Relaxed structures from a DFT study of an O vacancy near the interface of Al2O3 on 4H-SiC(0001)

They can include metastable forms and reference structures, such as a clean host or a free molecule. Learned potentials proposed many of the starting structures, and made any amorphous part.

A periodic cell (Al50C75H4O80Si75), relaxed in r2SCAN:
284
Lattice="11.0974 0 0 -0.4268 11.0892 0 0.2194 0.2714 24.2736" pbc="T T T"
C 8.167 0.78 0.115
C 10.316 3.065 0.218
C 7.304 3.73 0.208
C 4.27 4.423 0.171
C 6.473 6.64 0.218
C 0.428 8.191 0.201
C 5.572 9.613 0.172
C 0.047 0.074 0.286
C 5.164 1.502 0.311
C 3.417 7.498 0.274
C 8.667 8.898 0.252
C 2.576 10.462 0.281
C 2.203 2.321 0.373
C 1.282 5.222 0.377
C 9.449 5.964 0.424
Si 6.474 0.25 0.798
Si 8.596 2.505 0.786
Si 5.598 3.255 0.838
Si 4.729 6.174 0.761
Si 6.88 8.385 0.783
Si 8.989 10.668 0.849
Si 0.448 1.824 0.879
Si 7.72 5.434 0.898
Si 1.692 7.001 0.867
Si 3.912 9.193 0.897
Si 0.862 9.882 0.88
Si 3.481 1.058 0.979
Si 2.627 4.04 0.999
Si 9.904 7.684 0.983
Si 10.695 4.725 1.051
C 6.461 0.282 2.721
C 8.592 2.507 2.723
C 5.594 3.255 2.747
C 4.727 6.212 2.704
C 6.898 8.425 2.708
C 3.465 1.044 2.824
C 0.483 1.789 2.776
C 2.61 4.011 2.846
C 7.724 5.457 2.786
C 1.741 6.955 2.775
C 9.873 7.693 2.839
C 3.882 9.19 2.774
C 0.905 9.911 2.774
C 9.015 10.653 2.751
C 10.709 4.727 2.882
Si 1.748 0.544 3.417
Si 9.861 1.289 3.393
Si 6.884 2.014 3.363
Si 3.905 2.776 3.434
Si 8.988 4.22 3.432
Si 6.01 4.983 3.386
Si 3.039 5.746 3.415
Si 8.152 7.191 3.405
Si 5.178 7.934 3.357
Si 2.179 8.678 3.411
Si 10.291 9.427 3.417
Si 7.309 10.148 3.375
Si 4.337 10.897 3.411
Si 0.902 3.498 3.46
Si 0.052 6.465 3.461
C 1.755 0.543 5.307
C 9.865 1.289 5.296
C 6.878 2.018 5.276
C 3.897 2.766 5.318
C 0.907 3.498 5.336
C 9.001 4.233 5.32
C 6.015 4.985 5.287
C 3.039 5.731 5.31
C 0.052 6.461 5.338
C 8.153 7.199 5.3
C 5.173 7.938 5.271
C 2.184 8.676 5.306
C 10.294 9.427 5.307
C 7.306 10.15 5.279
C 4.323 10.895 5.301
Si 6.457 0.293 5.917
Si 3.466 1.036 5.928
Si 0.475 1.771 5.94
Si 8.576 2.51 5.931
Si 5.609 3.259 5.921
Si 2.616 4.001 5.94
Si 10.715 4.73 5.949
Si 7.724 5.475 5.927
Si 4.747 6.22 5.926
Si 1.76 6.954 5.948
Si 9.861 7.699 5.933
Si 6.875 8.431 5.922
Si 3.895 9.168 5.925
Si 0.905 9.907 5.935
Si 9.008 10.653 5.923
C 6.449 0.29 7.806
C 3.466 1.037 7.813
C 0.481 1.769 7.825
C 8.573 2.511 7.822
C 5.613 3.263 7.809
C 2.617 3.997 7.826
C 10.718 4.729 7.832
C 7.736 5.481 7.811
C 4.75 6.219 7.818
C 1.76 6.945 7.833
C 9.864 7.702 7.813
C 6.873 8.432 7.815
C 3.89 9.17 7.823
C 0.909 9.899 7.821
C 9.008 10.653 7.812
Si 5.179 1.534 8.43
Si 10.285 2.995 8.446
Si 4.329 4.491 8.445
Si 10.725 11.126 8.445
Si 8.144 0.782 8.451
Si 2.194 2.27 8.451
Si 7.314 3.772 8.46
Si 1.331 5.219 8.465
Si 9.44 5.982 8.453
Si 6.46 6.704 8.462
Si 3.466 7.444 8.462
Si 0.474 8.172 8.46
Si 8.579 8.928 8.453
Si 5.597 9.657 8.467
Si 2.61 10.407 8.46
C 5.179 1.547 10.302
C 10.274 2.981 10.329
C 4.33 4.485 10.341
C 9.458 5.997 10.326
C 8.577 8.937 10.337
C 10.731 11.113 10.33
C 8.125 0.776 10.354
C 2.201 2.276 10.361
C 7.324 3.792 10.376
C 1.33 5.202 10.372
C 6.467 6.7 10.351
C 3.456 7.439 10.362
C 0.483 8.159 10.355
C 5.586 9.651 10.376
C 2.607 10.418 10.37
Si 0.48 1.758 10.916
Si 8.557 2.501 10.911
Si 5.624 3.263 10.928
Si 9.008 10.655 10.934
Si 6.406 0.292 10.989
Si 3.49 1.062 10.966
Si 2.627 3.999 10.952
Si 10.692 4.723 10.953
Si 7.787 5.536 11.042
Si 4.765 6.215 10.956
Si 1.751 6.916 10.978
Si 9.86 7.717 10.98
Si 6.874 8.419 11.01
Si 3.877 9.161 10.967
Si 0.903 9.875 10.972
H 0.519 1.707 12.391
H 4.731 6.186 12.448
O 10.586 4.662 12.537
O 6.183 0.349 12.621
O 3.635 1.157 12.642
O 8.434 2.455 12.572
O 5.613 3.193 12.601
O 2.777 4.014 12.634
O 1.829 6.874 12.644
O 9.754 7.891 12.637
O 6.912 8.283 12.609
O 3.747 9.254 12.623
O 0.865 9.665 12.621
O 9.127 10.747 12.576
O 8.003 5.695 12.675
Al 4.246 10.835 13.489
Al 4.019 2.904 13.56
Al 8.116 7.421 13.566
Al 9.351 4.098 13.661
Al 2.029 8.51 13.684
Al 10.171 9.444 13.722
Al 9.578 1.04 13.803
Al 6.907 2.355 13.754
Al 2.551 5.424 13.929
O 10.335 2.617 14.142
O 10.461 11.112 14.541
O 7.96 1.023 14.614
O 5.135 1.937 14.635
O 7.735 3.761 14.6
O 8.692 8.903 14.624
O 2.722 10.134 14.612
O 3.938 4.396 14.73
O 2.878 7.089 14.73
O 0.48 8.821 14.846
O 2.04 1.658 14.909
O 1.27 4.54 14.958
O 9.758 5.227 15.049
Al 1.086 11.021 15.035
Al 0.718 2.789 15.065
O 5.162 10.439 15.128
O 7.612 6.813 15.242
Al 7.938 5.129 15.734
Al 6.677 11.175 15.783
Al 0.132 5.457 15.978
Al 3.831 9.609 16.063
Al 4.725 1.388 16.247
Al 8.127 8.374 16.221
Al 4.442 4.396 16.419
Al 2.852 7.155 16.486
O 10.963 2.382 16.643
O 0.989 6.847 16.627
Al 0.364 8.525 16.65
O 6.23 4.379 16.756
O 4.52 8.002 16.828
O 2.292 8.884 16.841
O 6.382 1.373 16.892
O 7.356 10.007 16.902
O 3.478 11.115 17.016
O 4.041 2.78 17.137
O 9.687 8.433 17.146
O 8.883 5.059 17.321
O 3.258 5.533 17.269
Al 0.271 0.84 17.416
O 0.341 4.689 17.635
Al 6.847 2.938 17.684
O 7.278 7.439 17.718
Al 10.034 3.55 17.759
Al 1.891 10.465 17.794
O 8.525 2.593 18.04
Al 5.618 7.772 18.211
O 1.823 1.105 18.35
Al 1.871 5.168 18.408
Al 8.639 6.476 18.358
O 9.686 11.216 18.501
Al 3.26 2.116 18.576
O 0.556 9.053 18.566
Al 7.093 10.314 18.682
O 5.521 9.477 18.885
Al 9.878 9.097 18.974
O 2.364 3.558 19.2
O 10.569 2.675 19.287
O 2.658 10.001 19.307
Al 9.164 1.454 19.371
O 6.163 3.452 19.35
O 9.812 7.249 19.421
O 7.364 0.815 19.543
O 4.585 1.182 19.47
O 5.349 6.453 19.515
O 8.169 9.31 19.605
O 1.687 6.444 19.67
Al 4.27 10.46 19.658
O 8.126 5.51 19.765
Al 1.776 8.428 19.808
Al 6.468 5.108 19.94
Al 0.987 2.838 20.103
Al 5.919 2.035 20.442
O 3.378 8.143 20.588
Al 9.427 6.285 20.92
O 10.2 9.693 20.924
O 1.511 1.364 21.027
Al 4.414 6.896 21.055
O 9.611 1.131 21.185
O 0.689 4.182 21.192
Al 1.504 5.814 21.423
Al 8.51 9.184 21.401
O 4.497 10.327 21.424
Al 11.155 0.253 21.477
O 1.357 9.092 21.502
O 4.419 2.554 21.597
O 3.416 5.473 21.597
O 11.02 6.841 21.73
O 8.275 7.395 21.709
O 7.202 2.333 21.786
O 6.441 5.139 21.779
O 5.719 7.877 21.85
O 9.248 4.689 22.015
Al 3.013 9.332 22.038
O 7.259 10.354 21.962
Al 2.977 1.441 22.115
Al 8.259 0.936 22.37
Al 7.656 3.95 22.514
Al -0.007 8.515 22.523
Al 5.742 9.598 22.477
Al 3.935 4.062 22.609
Al 6.876 6.781 22.563
Al 10.845 4.2 22.732
O 2.747 10.958 23.029
O 0.386 0.346 23.134
O 3.505 8.036 23.117
O 9.367 9.148 23.107
O 2.599 2.815 23.171
O 1.226 5.259 23.221
H 5.356 1.766 23.491
H 9.721 6.28 23.61

A periodic cell (Al50C75H4O80Si75, charge +2), relaxed in r2SCAN:
284
Lattice="11.0974 0 0 -0.4268 11.0892 0 0.2194 0.2714 24.2736" pbc="T T T"
C 8.166 0.794 0.11
C 10.309 3.076 0.224
C 7.299 3.739 0.207
C 4.265 4.428 0.166
C 6.475 6.648 0.214
C 0.437 8.191 0.222
C 8.684 8.912 0.228
C 5.578 9.622 0.165
C 0.052 0.095 0.271
C 5.161 1.508 0.304
C 3.417 7.497 0.272
C 2.577 10.464 0.281
C 2.193 2.326 0.37
C 1.278 5.226 0.375
C 9.448 5.971 0.421
Si 6.473 0.259 0.798
Si 8.59 2.516 0.793
Si 5.594 3.261 0.839
Si 4.73 6.179 0.762
Si 6.887 8.394 0.773
Si 8.995 10.681 0.836
Si 0.443 1.837 0.888
Si 7.718 5.441 0.901
Si 1.7 6.999 0.881
Si 3.916 9.194 0.892
Si 0.862 9.895 0.88
Si 3.479 1.064 0.975
Si 2.623 4.044 0.999
Si 9.903 7.69 0.989
Si 10.693 4.734 1.06
C 6.461 0.29 2.717
C 8.589 2.515 2.723
C 5.593 3.261 2.744
C 4.728 6.216 2.7
C 6.904 8.433 2.698
C 9.016 10.662 2.739
C 3.463 1.052 2.818
C 0.48 1.8 2.778
C 2.608 4.018 2.843
C 7.723 5.464 2.786
C 1.741 6.958 2.779
C 9.871 7.7 2.839
C 3.883 9.195 2.765
C 0.903 9.921 2.769
C 10.707 4.736 2.887
Si 5.182 7.939 3.348
Si 1.746 0.553 3.414
Si 9.858 1.297 3.392
Si 6.883 2.021 3.364
Si 3.904 2.783 3.431
Si 8.985 4.227 3.436
Si 6.01 4.987 3.386
Si 3.04 5.752 3.416
Si 8.151 7.197 3.406
Si 2.179 8.685 3.405
Si 10.288 9.436 3.413
Si 7.31 10.156 3.368
Si 4.337 10.903 3.404
Si 0.901 3.506 3.463
Si 0.05 6.473 3.465
C 1.753 0.55 5.304
C 9.863 1.296 5.296
C 6.878 2.024 5.277
C 3.896 2.773 5.314
C 0.906 3.506 5.338
C 9 4.239 5.324
C 6.016 4.988 5.287
C 3.04 5.738 5.31
C 0.05 6.467 5.342
C 8.154 7.204 5.302
C 5.178 7.941 5.262
C 2.184 8.682 5.3
C 10.291 9.433 5.303
C 7.306 10.156 5.275
C 4.324 10.901 5.294
Si 6.458 0.3 5.913
Si 3.467 1.043 5.917
Si 0.474 1.78 5.934
Si 8.574 2.517 5.934
Si 5.608 3.263 5.919
Si 2.617 4.008 5.937
Si 7.723 5.48 5.928
Si 4.751 6.224 5.921
Si 1.759 6.961 5.944
Si 9.861 7.706 5.934
Si 6.877 8.436 5.917
Si 3.901 9.17 5.909
Si 0.903 9.911 5.923
Si 9.006 10.659 5.918
Si 10.713 4.736 5.951
C 6.451 0.298 7.81
C 3.467 1.04 7.804
C 0.48 1.777 7.824
C 8.572 2.519 7.834
C 5.609 3.265 7.812
C 2.617 4.004 7.826
C 10.716 4.735 7.839
C 7.735 5.486 7.816
C 4.754 6.221 7.814
C 1.758 6.951 7.835
C 9.866 7.709 7.822
C 6.877 8.437 7.814
C 3.899 9.167 7.805
C 0.907 9.902 7.811
C 9.007 10.66 7.81
Si 5.176 1.538 8.427
Si 2.196 2.276 8.435
Si 10.285 3.003 8.449
Si 4.33 4.495 8.441
Si 3.47 7.443 8.445
Si 2.618 10.399 8.418
Si 10.723 11.133 8.424
Si 8.148 0.788 8.454
Si 7.304 3.779 8.465
Si 1.33 5.224 8.462
Si 9.438 5.987 8.455
Si 6.462 6.71 8.461
Si 0.477 8.181 8.457
Si 8.58 8.937 8.452
Si 5.602 9.662 8.454
C 5.167 1.54 10.317
C 10.276 2.987 10.35
C 4.326 4.488 10.34
C 9.458 6.005 10.335
C 3.462 7.432 10.345
C 8.582 8.95 10.344
C 2.621 10.393 10.314
C 10.736 11.12 10.316
C 8.134 0.783 10.373
C 2.209 2.275 10.356
C 7.301 3.798 10.386
C 1.329 5.207 10.374
C 6.469 6.709 10.358
C 0.491 8.175 10.385
C 5.593 9.657 10.369
Si 3.475 1.017 10.91
Si 0.49 1.76 10.881
Si 8.544 2.52 10.912
Si 2.63 4.007 10.948
Si 3.89 9.142 10.937
Si 0.928 9.902 10.912
Si 9.021 10.661 10.947
Si 6.413 0.297 10.974
Si 5.593 3.262 10.955
Si 10.694 4.735 10.964
Si 7.782 5.54 11.044
Si 4.766 6.214 10.951
Si 1.765 6.918 10.964
Si 9.859 7.727 10.977
Si 6.878 8.428 11.005
H 0.61 1.629 12.373
H 4.716 6.189 12.447
O 6.195 0.376 12.619
O 3.461 0.92 12.626
O 8.391 2.529 12.569
O 5.513 3.146 12.626
O 2.76 4.038 12.632
O 10.579 4.679 12.552
O 1.854 6.887 12.64
O 9.767 7.926 12.638
O 6.92 8.315 12.611
O 3.79 9.198 12.599
O 0.995 9.876 12.622
O 9.203 10.755 12.603
O 8.01 5.703 12.686
Al 8.131 7.45 13.542
Al 4.333 10.748 13.457
Al 9.299 4.083 13.617
Al 6.876 2.345 13.718
Al 3.862 2.886 13.679
Al 2.047 8.456 13.694
Al 1.858 0.28 13.831
Al 9.665 0.997 13.848
Al 10.208 9.433 13.754
Al 2.577 5.456 13.896
O 10.349 2.605 14.073
O 2.19 1.948 14.528
O 2.743 10.196 14.523
O 10.775 11.156 14.465
O 8.018 1.007 14.605
O 5.075 1.866 14.619
O 7.698 3.748 14.613
O 8.702 8.984 14.636
O 2.912 7.115 14.74
O 0.432 8.571 14.728
O 3.923 4.423 14.754
O 1.278 4.601 14.935
Al 0.73 2.864 14.959
O 9.748 5.168 15.067
O 5.195 10.392 15.113
O 7.647 6.846 15.22
Al 7.915 5.144 15.701
Al 6.709 11.162 15.755
Al 0.133 5.47 15.95
Al 3.794 9.638 15.995
Al 8.114 8.394 16.205
Al 4.771 1.363 16.258
Al 4.428 4.391 16.432
Al 2.854 7.148 16.489
Al 0.332 8.424 16.524
O 10.956 2.485 16.55
O 1.037 6.815 16.677
O 2.164 9 16.688
O 6.205 4.384 16.771
O 6.431 1.392 16.871
O 4.406 8.053 16.894
O 7.352 10.002 16.894
O 3.517 11.085 17.03
O 4.017 2.746 17.104
O 9.701 8.438 17.107
O 8.82 5.102 17.312
O 3.252 5.524 17.286
O 0.286 4.734 17.648
Al 6.836 2.961 17.704
Al 9.959 3.667 17.687
O 7.234 7.461 17.692
Al 11.195 1.297 17.793
Al 1.979 10.359 17.86
O 1.801 0.953 18.027
O 8.533 2.668 18.142
Al 5.577 7.777 18.232
Al 1.841 5.183 18.394
Al 8.598 6.522 18.36
O 9.61 11.234 18.445
Al 3.217 2.055 18.509
O 0.568 9.162 18.489
Al 7.068 10.288 18.662
Al 9.876 9.138 18.95
O 5.501 9.473 18.893
O 10.73 2.512 19.112
O 2.303 3.484 19.13
Al 9.055 1.42 19.406
O 6.134 3.468 19.355
O 9.818 7.278 19.395
O 2.677 9.987 19.372
O 7.322 0.792 19.509
O 4.534 1.187 19.458
O 5.321 6.469 19.527
O 8.154 9.295 19.569
O 1.647 6.449 19.661
Al 4.296 10.475 19.691
O 8.109 5.544 19.757
Al 6.449 5.132 19.948
Al 1.726 8.418 19.853
Al 0.991 2.88 20.167
Al 5.839 2.085 20.473
O 3.32 8.115 20.622
O 10.175 9.779 20.814
O 1.527 1.353 20.946
Al 9.417 6.313 20.913
Al 4.395 6.902 21.099
O 9.603 1.205 21.162
O 0.616 4.216 21.173
Al 1.496 5.83 21.437
Al 8.527 9.206 21.376
O 4.496 10.325 21.439
Al 11.14 0.268 21.473
O 1.312 9.121 21.518
O 4.386 2.557 21.595
O 3.387 5.454 21.579
O 11.017 6.86 21.718
O 8.274 7.426 21.701
O 7.179 2.348 21.765
O 6.427 5.161 21.776
O 5.714 7.894 21.85
O 7.277 10.377 21.94
O 9.225 4.713 22.001
Al 2.95 1.435 22.13
Al 2.995 9.328 22.056
Al 8.244 0.965 22.38
Al 7.634 3.968 22.519
Al 5.761 9.615 22.479
Al 3.91 4.066 22.625
Al 6.878 6.803 22.565
Al 0.019 8.476 22.594
Al 10.806 4.236 22.759
O 2.732 10.955 23.021
O 0.404 0.447 23.113
O 3.479 8.002 23.108
O 9.416 9.182 23.069
O 2.563 2.823 23.157
O 1.209 5.272 23.212
H 5.357 1.77 23.484
H 9.709 6.291 23.607

A periodic cell (Al50C75H4O80Si75, charge +1, net moment 1 μB), relaxed in r2SCAN:
284
Lattice="11.0974 0 0 -0.4268 11.0892 0 0.2194 0.2714 24.2736" pbc="T T T"
C 8.164 0.769 0.11
C 10.313 3.044 0.21
C 7.302 3.721 0.212
C 4.264 4.411 0.17
C 6.467 6.631 0.225
C 0.423 8.179 0.198
C 5.566 9.606 0.172
C 0.036 0.059 0.292
C 5.16 1.492 0.313
C 3.409 7.486 0.266
C 8.662 8.886 0.251
C 2.568 10.452 0.293
C 2.198 2.308 0.378
C 1.271 5.202 0.355
C 9.443 5.952 0.422
Si 6.472 0.242 0.794
Si 8.594 2.491 0.781
Si 5.594 3.246 0.835
Si 4.723 6.162 0.757
Si 6.875 8.377 0.781
Si 0.444 1.81 0.881
Si 7.717 5.424 0.897
Si 1.685 6.982 0.854
Si 3.907 9.181 0.894
Si 0.856 9.87 0.883
Si 8.982 10.657 0.852
Si 3.478 1.048 0.982
Si 2.621 4.029 0.994
Si 10.688 4.708 1.034
Si 9.899 7.67 0.98
C 6.463 0.275 2.722
C 8.595 2.498 2.724
C 5.596 3.247 2.748
C 4.727 6.203 2.704
C 6.901 8.417 2.709
C 3.466 1.037 2.83
C 0.485 1.779 2.781
C 2.609 4.004 2.846
C 7.727 5.449 2.789
C 1.741 6.942 2.77
C 9.876 7.683 2.839
C 3.882 9.18 2.773
C 0.904 9.901 2.779
C 9.014 10.643 2.756
C 10.712 4.716 2.875
Si 1.75 0.536 3.417
Si 9.864 1.279 3.393
Si 6.889 2.007 3.359
Si 3.908 2.77 3.431
Si 8.993 4.211 3.428
Si 6.014 4.974 3.382
Si 3.039 5.738 3.412
Si 8.157 7.182 3.402
Si 5.182 7.925 3.35
Si 2.179 8.667 3.405
Si 10.291 9.417 3.416
Si 7.311 10.141 3.373
Si 4.34 10.889 3.407
Si 0.903 3.49 3.458
Si 0.053 6.453 3.457
C 1.763 0.537 5.315
C 9.877 1.282 5.303
C 6.89 2.014 5.277
C 3.906 2.763 5.321
C 0.914 3.493 5.343
C 9.014 4.226 5.324
C 6.026 4.979 5.289
C 3.045 5.727 5.315
C 0.058 6.453 5.344
C 8.167 7.193 5.303
C 5.187 7.93 5.266
C 2.19 8.668 5.306
C 10.301 9.419 5.31
C 7.316 10.145 5.282
C 4.333 10.89 5.301
Si 6.47 0.291 5.91
Si 3.477 1.033 5.922
Si 0.487 1.768 5.944
Si 8.59 2.503 5.93
Si 5.62 3.253 5.916
Si 2.624 3.997 5.94
Si 7.738 5.47 5.922
Si 4.759 6.213 5.916
Si 1.763 6.95 5.95
Si 9.873 7.695 5.939
Si 6.891 8.424 5.914
Si 3.908 9.158 5.908
Si 0.911 9.898 5.93
Si 9.018 10.646 5.921
Si 10.724 4.725 5.955
C 6.471 0.292 7.806
C 3.484 1.034 7.816
C 0.5 1.771 7.843
C 8.596 2.506 7.832
C 5.63 3.258 7.814
C 2.631 3.995 7.836
C 7.758 5.479 7.812
C 4.767 6.213 7.81
C 1.764 6.946 7.848
C 9.882 7.705 7.835
C 6.899 8.426 7.81
C 3.911 9.156 7.804
C 0.919 9.896 7.824
C 9.027 10.649 7.817
C 10.733 4.729 7.853
Si 5.198 1.529 8.424
Si 7.338 3.769 8.449
Si 4.346 4.49 8.433
Si 6.479 6.699 8.448
Si 3.48 7.432 8.444
Si 5.623 9.653 8.435
Si 2.631 10.389 8.422
Si 10.738 11.128 8.442
Si 8.171 0.775 8.453
Si 2.217 2.269 8.458
Si 10.303 2.996 8.462
Si 1.348 5.219 8.478
Si 9.458 5.987 8.467
Si 0.486 8.18 8.484
Si 8.598 8.932 8.467
C 5.205 1.541 10.323
C 4.353 4.486 10.332
C 9.481 6.014 10.349
C 6.491 6.695 10.337
C 3.472 7.418 10.342
C 5.622 9.65 10.325
C 2.642 10.384 10.313
C 10.751 11.126 10.338
C 8.165 0.767 10.369
C 2.243 2.27 10.401
C 10.296 2.986 10.369
C 7.352 3.79 10.364
C 1.356 5.209 10.4
C 0.496 8.189 10.431
C 8.597 8.954 10.37
Si 3.523 0.996 10.921
Si 0.509 1.764 10.92
Si 8.566 2.495 10.925
Si 5.649 3.275 10.887
Si 4.79 6.216 10.941
Si 3.929 9.128 10.905
Si 0.945 9.923 10.945
Si 6.446 0.277 10.96
Si 2.665 4.013 10.971
Si 10.714 4.739 10.973
Si 7.806 5.533 11.03
Si 1.773 6.934 10.995
Si 9.858 7.739 11.046
Si 6.883 8.416 10.99
Si 9.047 10.663 10.986
H 0.6 1.646 12.406
H 4.758 6.187 12.433
O 3.937 9.138 12.536
O 6.233 0.323 12.597
O 3.57 0.799 12.62
O 8.37 2.419 12.581
O 5.657 3.286 12.571
O 10.615 4.706 12.56
O 6.861 8.263 12.589
O 2.851 4.11 12.676
O 8.014 5.67 12.676
O 1.794 6.924 12.678
O 9.694 7.953 12.698
O 1.006 9.994 12.657
O 9.225 10.804 12.67
Al 4.456 10.578 13.413
Al 4.231 3.391 13.647
Al 8.026 7.392 13.584
Al 2.204 0.252 13.68
Al 9.329 4.19 13.653
Al 6.876 2.422 13.775
Al 1.828 8.454 13.836
Al 9.405 1.112 13.871
Al 2.457 5.53 13.982
Al 9.905 9.508 13.952
O 10.283 2.637 14.07
O 2.752 10.03 14.475
O 7.798 1.084 14.648
O 1.888 1.645 14.635
O 5.081 2.165 14.623
O 7.719 3.801 14.596
O 8.433 8.893 14.652
O 3.976 4.705 14.802
O 2.723 7.156 14.82
O 0.257 8.75 14.787
Al 0.642 2.794 15.029
O 1.244 4.548 14.978
O 9.743 5.264 15.049
O 5.083 10.498 15.136
O 9.91 11.128 15.055
O 7.526 6.769 15.251
Al 7.908 5.122 15.774
Al 6.582 11.197 15.836
Al 0.09 5.464 16.03
Al 3.666 9.725 16.076
Al 4.649 1.502 16.199
Al 7.976 8.338 16.269
Al 4.43 4.539 16.512
O 10.839 2.345 16.561
Al 2.739 7.256 16.581
Al 0.255 8.551 16.63
O 0.899 6.887 16.689
Al 10.629 0.571 16.76
O 6.22 4.432 16.786
O 2.081 9.05 16.755
O 6.283 1.414 16.896
O 4.35 8.141 16.933
O 7.223 9.969 16.888
O 3.285 11.27 16.898
O 3.99 2.89 17.104
O 9.591 8.463 17.141
O 8.907 5.084 17.314
O 3.214 5.632 17.322
O 0.362 4.633 17.625
Al 6.769 2.964 17.721
O 7.18 7.407 17.73
Al 10.025 3.522 17.756
Al 1.717 10.634 17.875
O 8.45 2.668 18.025
O 9.222 11.269 18.235
Al 5.543 7.853 18.277
O 1.792 1.208 18.434
Al 8.535 6.422 18.386
Al 1.855 5.161 18.454
Al 3.26 2.148 18.557
O 0.469 9.106 18.592
Al 7.178 10.382 18.68
O 5.55 9.548 18.919
Al 9.821 8.944 19.014
O 2.396 3.594 19.217
O 2.658 9.982 19.216
O 10.5 2.681 19.287
O 4.573 1.19 19.44
Al 9.088 1.52 19.352
O 6.075 3.471 19.365
O 9.776 7.156 19.397
O 5.289 6.489 19.549
O 7.308 0.874 19.567
O 8.133 9.248 19.61
O 1.656 6.469 19.673
Al 4.251 10.478 19.661
O 8.046 5.474 19.785
Al 1.746 8.462 19.811
Al 0.999 2.717 19.975
Al 6.379 5.12 19.978
Al 5.899 2.025 20.447
O 3.347 8.181 20.595
Al 9.401 6.234 20.936
O 10.155 9.674 20.892
O 1.488 1.321 21.05
O 9.594 1.095 21.142
O 0.702 4.104 21.144
Al 4.359 6.929 21.108
Al 1.474 5.762 21.404
Al 8.479 9.165 21.414
O 4.459 10.35 21.434
O 1.321 9.135 21.498
Al 10.712 11.313 21.482
O 4.403 2.536 21.603
O 3.392 5.473 21.603
O 11.003 6.829 21.712
O 8.258 7.368 21.707
O 7.194 2.337 21.79
O 6.405 5.135 21.81
O 5.703 7.891 21.865
O 9.25 4.656 22.005
O 7.242 10.354 21.955
Al 2.953 1.436 22.117
Al 2.98 9.349 22.056
Al 8.255 0.934 22.355
Al 7.644 3.946 22.517
Al -0.019 8.488 22.526
Al 5.72 9.615 22.473
Al 3.918 4.053 22.605
Al 6.853 6.78 22.571
Al 10.86 4.116 22.688
O 2.716 10.957 23.047
O 0.329 0.327 23.141
O 3.483 8.021 23.104
O 9.354 9.124 23.102
O 2.584 2.807 23.178
O 1.202 5.225 23.2
H 5.348 1.757 23.492
H 9.719 6.257 23.608
